Relaxed structures from a DFT study of these cases:
- an O vacancy with added 2 H near the interface of amorphous HfO2 on amorphous InGa3Zn2O8
- an O vacancy near the interface of amorphous HfO2 on amorphous InGa3Zn2O8

They can include metastable forms and reference structures, such as a clean host or a free molecule. Learned potentials proposed many of the starting structures, and made any amorphous part.

A periodic cell (Ga30H2Hf40In10O159Zn20, charge +4), relaxed in r2SCAN:
261
Lattice="11 0 0 0 11 0 0 0 25.96" pbc="T T T"
Ga 0.838 4.834 0.234
O 0.635 1.319 0.361
O 4.436 5.817 0.586
Ga 1.828 9.337 0.551
O 4.306 0.006 0.651
O 0.629 7.954 0.75
O 10.254 5.811 0.943
O 3.499 8.482 0.855
Zn 4.816 1.9 1.068
In 9.745 2.422 1.109
O 7.675 9.959 1.318
O 1.841 5.473 1.694
Zn 7.288 0.823 1.767
O 7.136 5.789 1.761
Zn 7.063 7.934 1.814
In 9.763 9.823 1.854
O 1.007 10.332 1.918
Ga 1.41 1.268 2.131
Ga 4.504 9.759 2.087
O 3.163 2.008 2.179
O 6.32 2.502 2.21
Ga 0.546 6.761 2.281
O 9.036 7.773 2.275
O 0.592 3.012 2.367
In 3.509 6.732 2.409
O 9.33 0.861 2.509
Ga 8.908 5.597 2.517
O 8.928 3.713 2.566
Zn 2.639 3.809 2.719
Zn 5.986 4.394 2.656
O 5.229 8.05 2.844
O 5.754 10.995 3.008
O 1.76 7.852 3.113
O 4.241 4.89 3.363
O 3.328 10.156 3.447
O 10.603 5.796 3.551
Zn 4.065 0.976 3.707
Ga 1.516 9.636 3.726
Zn 7.811 2.688 3.761
Ga 0.154 4.051 3.875
O 10.306 9.61 3.982
O 1.185 0.734 4.056
O 8.188 6.052 4.265
In 10.116 0.743 4.545
In 9.068 7.93 4.484
Ga 6.737 10.617 4.491
O 1.89 4.237 4.567
Ga 5.436 7.862 4.71
O 7.107 8.854 4.666
O 6.529 3.667 4.836
O 3.473 6.88 4.871
O 8.024 0.965 4.954
O 10.186 2.954 5.011
O 3.72 1.967 5.248
Ga 3.447 5.039 5.171
Ga 7.224 5.197 5.527
O 1.618 9.293 5.585
O 5.904 6.43 5.719
O 5.896 0.192 6.018
In 1.945 1.235 6.003
Zn 5.112 2.914 6.103
Ga 2.759 8.003 6.122
O 4.575 8.664 6.352
O 9.724 7.88 6.459
O 10.833 0.303 6.562
Zn 0.016 9.286 6.678
Ga 7.464 1.051 6.81
Ga 10.447 3.367 6.789
O 4.11 4.511 6.833
Ga 4.744 10.34 7.139
O 7.921 5.154 7.246
O 1.082 2.656 7.269
O 10.51 5.113 7.301
O 3.042 0.002 7.392
Zn 5.653 7.199 7.422
O 6.336 2.342 7.515
O 9.108 2.273 7.574
Ga 9.113 6.583 7.611
O 2.033 7.413 7.709
O 8.329 10.709 7.81
Ga 9.95 0.586 8.225
Zn 0.93 5.858 8.233
O 7.396 7.597 8.275
In 7.72 3.58 8.654
O 0.37 9.822 8.661
O 5.778 10.381 8.655
Ga 4.23 4.637 8.768
O 4.561 6.606 8.91
Ga 7.456 9.378 8.884
Ga 2.189 10.312 8.88
Zn 1.772 2.617 8.984
O 3.783 2.845 9.146
Zn 5.454 1.53 9.156
O 10.189 6.885 9.206
Ga 2.849 7.367 9.44
O 3.462 9.152 9.547
O 2.36 5.447 9.577
O 6.046 4.571 9.664
O 1.951 0.752 9.956
O 7.179 2.008 10.037
Ga 10.709 8.665 9.994
O 9.907 1.007 10.059
In 6.338 6.62 10.213
O 8.948 9.3 10.158
O 8.854 4.16 10.454
O 6.433 8.808 10.532
O 1.328 7.839 10.604
Ga 4.869 9.881 10.635
O 1.113 3.108 10.724
Ga 9.557 5.877 10.676
O 4.867 0.707 10.815
Ga 8.289 0.91 10.999
Zn 0.497 0.429 11.138
In 3.309 1.978 11.183
Ga 1.833 4.765 11.33
O 8.155 6.837 11.265
Zn 7.109 3.478 11.464
O 3.519 4.009 11.691
O 0.001 5.311 11.661
Ga 7.966 8.767 11.726
In 10.215 3.137 11.921
O 5.104 6.64 11.916
O 0.078 9.616 11.893
O 7.776 10.653 12.244
O 4.464 9.333 12.349
O 8.229 2.116 12.492
Ga 1.107 8.055 12.482
Ga 4.683 5.038 12.562
O 10.867 1.3 12.791
O 2.132 6.344 12.846
O 2.7 0.931 12.881
O 6.184 4.058 13.014
Zn 5.664 8.065 13.166
O 1.291 3.706 13.31
O 10.567 7.37 13.372
Zn 10.228 10.441 13.41
O 7.57 8.258 13.462
Zn 3.379 10.23 13.52
O 9.716 4.191 13.775
Hf 0.284 5.502 13.811
Hf 7.371 0.861 14.033
Hf 1.441 1.915 14.053
O 2.03 8.623 14.093
O 4.308 5.212 14.454
Zn 8.888 7.321 14.473
Hf 3.154 6.917 14.685
O 5.642 2.041 14.8
O 8.843 10.702 14.759
Hf 5.799 4.016 15.021
O 4.904 7.927 14.978
O 0.469 10.903 15.067
O 6.047 10.629 15.169
O 8.363 2.159 15.34
O 7.441 5.084 15.405
O 1.672 5.638 15.367
O 3.232 10.534 15.435
O 2.898 2.317 15.514
O 10.099 5.948 15.59
O 0.16 2.367 15.656
Hf 9.271 3.997 15.744
Hf 4.541 0.874 16.108
Hf 9.865 0.875 16.091
Hf 1.525 9.514 16.065
O 7.847 7.689 16.237
Hf 6.124 8.955 16.325
O 2.612 7.688 16.597
O 10.924 8.162 16.693
Hf 0.675 6.276 17.012
Hf 1.799 3.046 17.083
O 10.993 4.176 17.087
O 5.637 4.297 17.252
Hf 7.072 6.01 17.274
O 10.097 10.455 17.534
O 5.986 1.237 17.565
O 8.458 4.451 17.647
O 5.446 7.324 17.593
O 4.83 9.894 17.643
Hf 9.144 8.57 17.771
O 7.453 9.745 17.841
O 9.49 1.926 17.885
O 3.517 1.969 17.888
O 2.192 10.104 17.858
O 2.206 4.855 18.02
Hf 3.628 8.317 18.329
O 1.014 1.835 18.486
Hf 5.298 2.803 18.677
O 8.234 6.907 18.678
H 4.292 5.82 18.825
Hf 10.141 3.663 18.87
O 10.753 5.842 18.881
H 8.186 4.639 19.114
O 1.734 7.596 19.077
Hf 6.503 0.03 19.235
Hf 10.116 0.513 19.258
Hf 2.696 0.562 19.304
O 10.125 8.5 19.541
O 3.941 6.324 19.576
O 6.962 2.196 19.75
Hf 1.712 5.664 19.881
O 4.663 1.005 19.956
O 8.605 4.586 20.033
O 3.348 9.518 20.054
O 8.407 10.87 20.107
O 0.835 10.888 20.185
O 0.633 3.975 20.309
O 4.608 3.682 20.371
Hf 9.477 6.576 20.434
O 9.846 2.176 20.49
Hf 0.962 8.846 20.573
O 6.189 9.829 20.916
O 2.426 1.847 21.016
O 0.375 6.866 21.268
O 8.103 7.726 21.319
Hf 7.62 3.203 21.404
Hf 4.606 5.357 21.546
Hf 0.566 2.335 21.581
O 2.568 5.622 21.697
O 6.624 4.932 21.838
Hf 8.153 9.671 21.837
Hf 4.404 9.126 21.87
O 10.32 9.538 21.926
Hf 4.229 2.032 22.017
O 5.289 7.247 21.989
O 2.304 8.476 22.119
O 9.123 5.564 22.3
O 4.231 0.043 22.495
O 6.242 2.175 22.505
Hf 7.285 6.672 22.927
O 8.704 2.801 23.029
O 4.182 3.962 22.966
O 0.481 3.522 23.127
Hf 1.585 6.803 23.109
O 0.472 0.954 23.189
O 7.274 8.687 23.484
O 8.712 10.765 23.506
Hf 10.706 10.176 23.787
O 0.28 8.206 23.95
O 3.16 1.73 23.99
Hf 9.615 4.442 23.951
O 4.309 8.995 23.975
O 3.158 6.386 24.257
O 5.837 5.956 24.381
Hf 7.113 2.187 24.488
O 0.313 5.802 24.525
O 8.556 6.406 24.624
Hf 3.918 10.902 24.589
O 6.08 0.3 24.657
Hf 1.265 2.204 24.675
Hf 4.128 4.5 24.942
O 1.906 10.28 24.933
O 8.011 3.913 25.137
Hf 7.51 9.967 25.177
Hf 4.668 7.491 25.298
O 5.41 2.994 25.432
Hf 10.174 7.364 25.439
O 10.662 3.483 25.516
O 2.313 3.831 25.497
O 9.62 9.408 25.534
O 8.23 1.234 25.884
Zn 7.117 5.451 25.86
O 6.365 8.323 25.929

A periodic cell (Ga30H2Hf40In10O159Zn20, charge +2), relaxed in r2SCAN:
261
Lattice="11 0 0 0 11 0 0 0 25.96" pbc="T T T"
Ga 0.83 4.825 0.244
O 0.636 1.316 0.339
Ga 1.835 9.332 0.544
O 4.305 0.011 0.632
O 4.433 5.819 0.567
O 0.665 7.922 0.709
O 3.509 8.488 0.835
O 10.252 5.798 0.925
Zn 4.826 1.904 1.076
In 9.739 2.421 1.103
O 7.667 9.968 1.304
O 1.846 5.473 1.683
Zn 7.297 0.829 1.79
O 7.127 5.793 1.757
Zn 7.065 7.936 1.815
In 9.76 9.833 1.854
O 1.005 10.328 1.89
Ga 1.408 1.268 2.123
Ga 4.511 9.762 2.082
O 3.16 2.009 2.155
O 6.338 2.506 2.174
O 9.051 7.773 2.219
O 0.589 3.022 2.336
Ga 0.557 6.765 2.272
In 3.518 6.727 2.43
O 9.33 0.866 2.501
O 8.932 3.727 2.546
Ga 8.905 5.61 2.504
Zn 2.646 3.803 2.721
Zn 6.011 4.375 2.715
O 5.234 8.053 2.829
O 5.75 10.996 3.001
O 1.769 7.864 3.086
O 4.239 4.882 3.357
O 3.32 10.162 3.423
O 10.604 5.807 3.534
Zn 4.063 0.975 3.701
Ga 1.51 9.641 3.722
Zn 7.875 2.691 3.79
Ga 0.146 4.052 3.861
O 1.19 0.739 4.032
O 10.332 9.6 3.959
O 8.187 6.068 4.244
O 1.881 4.234 4.549
In 9.091 7.932 4.483
Ga 6.744 10.621 4.487
In 10.126 0.729 4.56
O 7.125 8.854 4.631
Ga 5.456 7.871 4.704
O 6.537 3.687 4.787
O 8.03 0.969 4.95
O 3.46 6.868 4.863
O 10.162 2.961 4.992
O 3.73 1.988 5.224
Ga 3.441 5.026 5.174
Ga 7.236 5.206 5.518
O 1.624 9.288 5.578
O 5.903 6.427 5.707
O 5.91 0.18 6.024
In 1.962 1.238 6
Zn 5.135 2.916 6.088
Ga 2.769 8.001 6.122
O 4.587 8.659 6.346
O 9.724 7.896 6.466
O 10.857 0.309 6.571
Zn 0.031 9.29 6.696
Ga 7.478 1.048 6.814
Ga 10.458 3.369 6.777
O 4.115 4.497 6.833
Ga 4.758 10.331 7.149
O 1.114 2.698 7.248
O 10.514 5.133 7.243
O 7.913 5.161 7.242
O 3.057 0.003 7.398
Zn 5.656 7.189 7.421
O 6.345 2.346 7.508
O 9.13 2.277 7.581
Ga 9.123 6.581 7.607
O 2.05 7.419 7.72
O 8.341 10.711 7.825
Ga 9.963 0.594 8.242
Zn 0.953 5.845 8.173
O 7.39 7.592 8.295
In 7.733 3.581 8.646
O 0.391 9.808 8.674
O 5.78 10.382 8.681
Ga 4.23 4.609 8.763
O 4.571 6.581 8.918
Ga 7.472 9.377 8.894
Ga 2.208 10.29 8.879
Zn 1.781 2.546 8.972
Zn 5.461 1.503 9.157
O 3.794 2.812 9.172
O 10.213 6.86 9.206
O 2.363 5.414 9.546
Ga 2.863 7.351 9.456
O 3.483 9.138 9.569
O 6.052 4.538 9.714
O 1.989 0.72 9.985
O 7.191 1.984 10.018
Ga 10.736 8.635 9.991
O 9.915 1.005 10.091
In 6.347 6.607 10.21
O 8.97 9.259 10.158
O 8.864 4.138 10.48
O 1.354 7.818 10.636
O 6.454 8.813 10.572
O 1.079 3.054 10.708
Ga 9.576 5.856 10.667
Ga 4.879 9.876 10.652
O 4.931 0.703 10.882
Ga 8.28 0.903 11.003
Zn 0.513 0.418 11.15
In 3.339 1.951 11.202
Ga 1.802 4.703 11.239
O 8.168 6.8 11.285
Zn 7.048 3.481 11.424
O 3.472 3.999 11.722
O 0.04 5.312 11.66
Ga 7.999 8.706 11.724
In 10.192 3.121 11.917
O 5.097 6.646 11.917
O 0.085 9.611 11.91
O 7.988 10.608 12.303
O 4.469 9.339 12.377
O 8.113 2.102 12.518
Ga 1.1 8.068 12.511
Ga 4.633 5.058 12.561
O 10.8 1.278 12.811
O 2.665 0.915 12.892
O 2.15 6.384 12.922
O 6.149 4.078 13.006
Zn 5.666 8.059 13.168
Zn 9.958 10.455 13.231
O 1.258 3.668 13.327
O 10.567 7.347 13.381
O 7.569 8.24 13.476
Zn 3.366 10.226 13.534
O 9.693 4.216 13.762
Hf 0.316 5.484 13.803
Hf 7.357 0.9 14.079
Hf 1.384 1.867 14.063
O 2.008 8.649 14.145
O 4.306 5.226 14.478
Zn 8.89 7.287 14.465
Hf 3.147 6.925 14.714
O 5.619 2.061 14.815
O 8.83 10.716 14.815
Hf 5.817 4.042 14.992
O 4.906 7.937 14.992
O 0.512 0 15.157
O 6.032 10.645 15.19
O 8.333 2.176 15.364
O 7.448 5.108 15.403
O 1.683 5.612 15.396
O 2.847 2.281 15.523
O 3.256 10.515 15.462
O 0.071 2.447 15.63
O 10.12 5.942 15.6
Hf 9.304 3.995 15.736
Hf 4.522 0.892 16.116
Hf 9.867 0.88 16.103
Hf 1.51 9.538 16.067
O 7.846 7.7 16.241
Hf 6.123 8.961 16.328
O 2.599 7.684 16.627
O 10.922 8.172 16.695
Hf 0.681 6.289 17.017
Hf 1.79 3.064 17.081
O 0.003 4.19 17.121
O 5.648 4.319 17.271
Hf 7.074 6.012 17.27
O 5.98 1.252 17.565
O 8.466 4.457 17.64
O 5.446 7.334 17.598
O 10.104 10.458 17.55
O 4.854 9.903 17.692
Hf 9.143 8.576 17.768
O 7.461 9.757 17.841
O 9.48 1.925 17.905
O 3.519 1.993 17.89
O 2.209 10.104 17.87
O 2.22 4.859 18.037
Hf 3.623 8.328 18.337
O 1.014 1.832 18.465
Hf 5.301 2.821 18.676
O 8.236 6.913 18.677
H 4.293 5.836 18.834
Hf 10.128 3.665 18.876
O 10.753 5.857 18.889
H 8.182 4.647 19.103
O 1.731 7.604 19.092
Hf 6.482 0.027 19.224
Hf 10.102 0.509 19.27
Hf 2.692 0.571 19.3
O 10.122 8.512 19.542
O 3.939 6.341 19.584
O 6.957 2.208 19.749
Hf 1.707 5.669 19.884
O 4.656 1.012 19.954
O 8.593 4.595 20.026
O 3.332 9.525 20.068
O 8.39 10.877 20.109
O 0.832 10.9 20.189
O 0.626 3.977 20.302
O 4.6 3.695 20.369
Hf 9.474 6.583 20.434
O 9.839 2.18 20.497
Hf 0.96 8.854 20.582
O 6.179 9.829 20.913
O 2.422 1.86 21.009
O 0.369 6.873 21.272
O 8.097 7.73 21.313
Hf 7.615 3.213 21.403
Hf 0.561 2.337 21.581
Hf 4.599 5.363 21.553
O 2.558 5.622 21.698
O 6.618 4.938 21.833
Hf 8.149 9.675 21.836
Hf 4.397 9.129 21.873
O 10.319 9.546 21.919
Hf 4.223 2.036 22.017
O 5.285 7.253 21.985
O 2.295 8.478 22.127
O 9.117 5.563 22.289
O 4.223 0.047 22.486
O 6.237 2.179 22.492
Hf 7.283 6.677 22.93
O 8.696 2.808 23.024
O 4.175 3.964 22.962
O 0.475 3.531 23.114
Hf 1.571 6.801 23.116
O 0.466 0.957 23.18
O 7.275 8.691 23.476
O 8.713 10.769 23.494
Hf 10.708 10.173 23.791
O 0.258 8.2 23.939
O 3.153 1.73 23.976
Hf 9.606 4.453 23.956
O 4.309 8.999 23.968
O 3.161 6.394 24.241
O 5.838 5.955 24.367
Hf 7.107 2.187 24.483
O 0.301 5.8 24.517
O 6.074 0.301 24.63
O 8.554 6.398 24.613
Hf 3.909 10.903 24.586
Hf 1.259 2.209 24.667
Hf 4.125 4.505 24.944
O 1.898 10.268 24.91
O 8.005 3.913 25.135
Hf 7.51 9.983 25.178
Hf 4.669 7.497 25.302
O 5.404 2.996 25.408
O 10.656 3.477 25.499
O 2.305 3.836 25.479
Hf 10.163 7.367 25.453
O 9.619 9.411 25.519
O 8.229 1.22 25.852
Zn 7.099 5.439 25.868
O 6.371 8.325 25.911

A periodic cell (Ga30H2Hf40In10O159Zn20, charge +4), relaxed in r2SCAN:
261
Lattice="11 0 0 0 11 0 0 0 25.96" pbc="T T T"
Ga 0.829 4.845 0.254
O 0.611 1.315 0.351
O 4.391 5.837 0.586
Ga 1.812 9.334 0.559
O 4.318 0.02 0.678
O 0.644 7.931 0.739
O 3.489 8.496 0.87
O 10.238 5.809 0.96
Zn 4.807 1.933 1.066
In 9.714 2.42 1.112
O 7.652 9.956 1.342
O 1.825 5.47 1.718
Zn 7.261 0.823 1.776
O 7.115 5.8 1.797
Zn 7.057 7.939 1.809
In 9.747 9.844 1.86
O 0.989 10.333 1.919
Ga 1.393 1.27 2.12
Ga 4.5 9.754 2.099
O 3.147 2.01 2.171
O 6.308 2.502 2.222
Ga 0.531 6.765 2.291
O 9.045 7.782 2.261
O 0.577 3.007 2.367
In 3.495 6.732 2.416
O 9.312 0.87 2.525
Ga 8.901 5.597 2.52
O 8.922 3.715 2.579
Zn 2.625 3.806 2.722
Zn 5.986 4.388 2.697
O 5.221 8.047 2.851
O 5.747 10.992 3.023
O 1.743 7.858 3.121
O 4.227 4.881 3.368
O 3.317 10.158 3.449
O 10.595 5.798 3.565
Zn 4.059 0.98 3.69
Ga 1.507 9.643 3.726
Zn 7.82 2.673 3.769
Ga 0.142 4.049 3.872
O 10.304 9.614 3.986
O 1.18 0.732 4.054
O 8.188 6.063 4.268
In 9.08 7.931 4.479
Ga 6.739 10.607 4.493
In 10.117 0.742 4.554
O 1.877 4.225 4.574
Ga 5.446 7.854 4.706
O 7.114 8.845 4.668
O 6.53 3.672 4.822
O 3.463 6.871 4.868
O 8.025 0.955 4.962
O 10.178 2.946 5.009
O 3.725 1.95 5.245
Ga 3.435 5.03 5.169
Ga 7.228 5.198 5.522
O 1.627 9.307 5.59
O 5.896 6.416 5.715
O 5.903 0.176 6.024
In 1.956 1.203 5.999
Zn 5.12 2.904 6.084
Ga 2.763 8.005 6.112
O 4.582 8.654 6.347
O 9.739 7.875 6.455
O 10.841 0.292 6.57
Zn 0.027 9.28 6.687
Ga 7.469 1.028 6.813
Ga 10.472 3.351 6.782
O 4.111 4.492 6.822
Ga 4.754 10.323 7.143
O 7.936 5.151 7.233
O 1.104 2.639 7.259
O 10.525 5.101 7.279
Zn 5.659 7.196 7.415
O 3.057 10.993 7.406
O 6.349 2.337 7.495
O 9.13 2.26 7.569
Ga 9.135 6.571 7.597
O 2.05 7.413 7.705
O 8.343 10.692 7.811
Ga 9.957 0.579 8.229
Zn 0.949 5.853 8.194
O 7.407 7.583 8.268
In 7.745 3.567 8.62
Ga 4.236 4.614 8.745
O 0.4 9.805 8.668
O 5.795 10.364 8.654
O 4.573 6.581 8.897
Ga 7.481 9.362 8.885
Ga 2.214 10.288 8.893
Zn 1.792 2.566 8.975
Zn 5.468 1.519 9.133
O 3.795 2.823 9.145
O 10.213 6.869 9.191
Ga 2.871 7.347 9.436
O 2.366 5.418 9.54
O 6.064 4.548 9.635
O 3.493 9.132 9.554
O 1.985 0.727 9.978
O 7.214 1.967 9.989
Ga 10.746 8.641 9.994
O 9.915 0.976 10.064
In 6.364 6.603 10.185
O 8.985 9.268 10.159
O 8.877 4.139 10.425
O 6.469 8.8 10.527
O 1.361 7.813 10.602
Ga 4.904 9.874 10.63
O 1.051 3.068 10.682
Ga 9.577 5.855 10.654
O 4.911 0.704 10.806
Ga 8.297 0.89 11.009
Zn 0.503 0.426 11.135
In 3.342 1.943 11.19
Ga 1.787 4.703 11.252
O 8.171 6.806 11.25
Zn 7.109 3.445 11.37
O 0.028 5.326 11.646
O 3.476 3.993 11.655
Ga 8.003 8.738 11.72
O 5.078 6.686 11.849
In 10.194 3.118 11.936
O 0.138 9.604 11.9
O 7.819 10.622 12.257
O 4.523 9.376 12.361
O 8.201 2.11 12.485
Ga 4.576 5.111 12.484
Ga 1.164 8.048 12.489
O 10.879 1.28 12.801
O 6.142 4.124 12.835
O 2.744 0.936 12.914
O 2.181 6.361 12.868
Zn 5.689 8.063 13.14
O 1.297 3.695 13.276
O 10.615 7.373 13.378
O 7.595 8.221 13.447
Zn 10.327 10.401 13.448
Zn 3.427 10.23 13.558
O 9.722 4.208 13.742
Hf 0.32 5.495 13.8
Hf 7.43 0.768 14.061
Hf 1.449 1.916 14.054
O 2.094 8.642 14.111
O 4.339 5.216 14.406
Zn 8.925 7.292 14.457
O 5.689 2.049 14.747
Hf 3.175 6.917 14.705
Hf 5.89 4.029 14.772
O 8.931 10.638 14.781
O 4.94 7.912 14.949
O 0.572 10.928 15.102
O 6.106 10.619 15.248
O 8.414 2.1 15.326
O 7.458 5.025 15.382
O 1.707 5.61 15.36
O 2.902 2.322 15.511
O 3.366 10.518 15.493
O 0.144 2.403 15.634
O 10.136 5.912 15.583
Hf 9.348 3.941 15.741
Hf 9.921 0.852 16.116
Hf 4.557 0.972 16.08
Hf 1.604 9.504 16.112
O 7.881 7.632 16.206
Hf 6.138 8.865 16.337
O 2.681 7.654 16.629
O 10.996 8.149 16.643
Hf 0.715 6.245 17.016
Hf 1.804 3.034 17.12
O 0.019 4.164 17.134
O 5.503 4.319 17.268
Hf 7.191 5.974 17.292
H 4.691 4.848 17.394
O 5.494 7.16 17.539
O 10.16 10.437 17.547
O 6.037 1.176 17.593
O 8.472 4.389 17.567
Hf 9.238 8.555 17.722
O 7.529 9.678 17.759
O 3.564 1.938 17.867
O 9.493 1.881 17.905
O 4.972 9.67 17.902
O 2.241 10.133 17.858
O 2.267 4.871 18.019
O 1.085 1.741 18.433
Hf 3.662 8.084 18.469
O 8.287 6.94 18.662
Hf 5.415 2.651 18.776
Hf 9.995 3.696 18.892
O 10.765 5.884 18.865
O 1.67 7.62 19.037
Hf 6.364 10.69 19.155
Hf 2.686 0.535 19.283
Hf 10.045 0.476 19.301
O 10.121 8.572 19.527
O 7.014 2.627 19.828
O 3.845 6.498 19.791
O 4.766 1.003 19.947
Hf 1.692 5.702 19.888
O 8.78 4.647 20.118
O 3.272 9.522 20.091
O 8.274 10.86 20.076
H 3.355 3.41 20.221
O 0.697 3.939 20.218
O 0.828 10.911 20.199
O 4.287 3.695 20.302
Hf 9.433 6.554 20.414
O 9.889 2.145 20.496
Hf 0.938 8.869 20.565
O 6.116 9.695 20.917
O 2.498 1.893 21.008
O 0.313 6.875 21.277
O 8.113 7.732 21.363
Hf 0.599 2.367 21.547
Hf 7.698 3.523 21.471
Hf 4.475 5.573 21.548
O 6.457 5.084 21.703
O 2.421 5.526 21.76
Hf 8.139 9.686 21.844
Hf 4.306 9.149 21.909
O 10.285 9.593 21.909
O 2.251 8.46 22.145
Hf 4.253 2.048 22.163
O 5.225 7.322 22.172
O 8.913 5.482 22.393
O 4.227 0.056 22.537
O 6.236 2.308 22.523
O 4.153 4.018 22.948
Hf 7.231 6.715 22.977
O 8.681 2.833 23.11
O 0.428 3.522 23.125
Hf 1.515 6.791 23.123
O 0.505 0.955 23.175
O 7.277 8.718 23.51
O 8.701 10.785 23.518
Hf 10.687 10.204 23.786
O 0.2 8.215 23.939
O 3.166 1.758 24.027
Hf 9.573 4.446 24.039
O 4.248 9.024 24.024
O 3.143 6.407 24.226
O 5.827 5.936 24.417
Hf 7.108 2.201 24.486
O 0.273 5.815 24.551
Hf 3.898 10.908 24.643
O 6.066 0.324 24.651
Hf 1.233 2.224 24.67
O 8.514 6.432 24.689
Hf 4.108 4.509 24.919
O 1.889 10.289 24.951
Hf 7.5 9.999 25.197
O 8.01 3.893 25.255
Hf 4.642 7.497 25.306
O 5.39 3.013 25.43
O 10.665 3.483 25.548
O 2.289 3.851 25.49
Hf 10.136 7.392 25.469
O 9.615 9.443 25.565
O 8.211 1.208 25.895
Zn 7.079 5.443 25.902
O 6.335 8.345 25.931
